Relaxed structures: P63/mmc Re(0001) on P63/mmc Ru(0001)

1 cell of Re(0001) on 1 of Ru(0001), with [1-210] along [11-20]; the film is strained by −1.9% and −1.9% in the plane and +1.1% along its normal. The learned potential PET-MAD placed the film on the substrate, for up to three pairs of terminations. DFT then relaxed up to 6 Å on each side of the interface, with the rest of the substrate held and the rest of the film rigid, and the same atoms of each slab alone.

The interface (Re6Ru6), relaxed in r2SCAN+rVV10:
12
Lattice="2.6992 0 0 -1.3496 2.3375 0 0 0 38.4" pbc="T T F"
Ru 0.001 1.557 7.246
Ru 1.35 0.779 9.298
Ru -0.001 1.557 11.449
Ru 1.335 0.785 13.565
Ru -0.002 1.557 15.69
Ru 1.345 0.779 17.829
Re -0.008 1.56 19.984
Re 1.34 0.781 22.249
Re -0.01 1.56 24.509
Re 1.353 0.773 26.753
Re 0.003 1.552 29.021
Re 1.353 0.773 31.185

The strained slab of P63/mmc Re(0001) alone (Re6), relaxed in r2SCAN+rVV10:
6
Lattice="2.6992 0 0 -1.3496 2.3375 0 0 0 25.6" pbc="T T F"
Re -0.02 1.566 7.277
Re 1.333 0.784 9.398
Re -0.017 1.563 11.731
Re 1.345 0.777 13.925
Re -0.005 1.556 16.193
Re 1.344 0.777 18.357
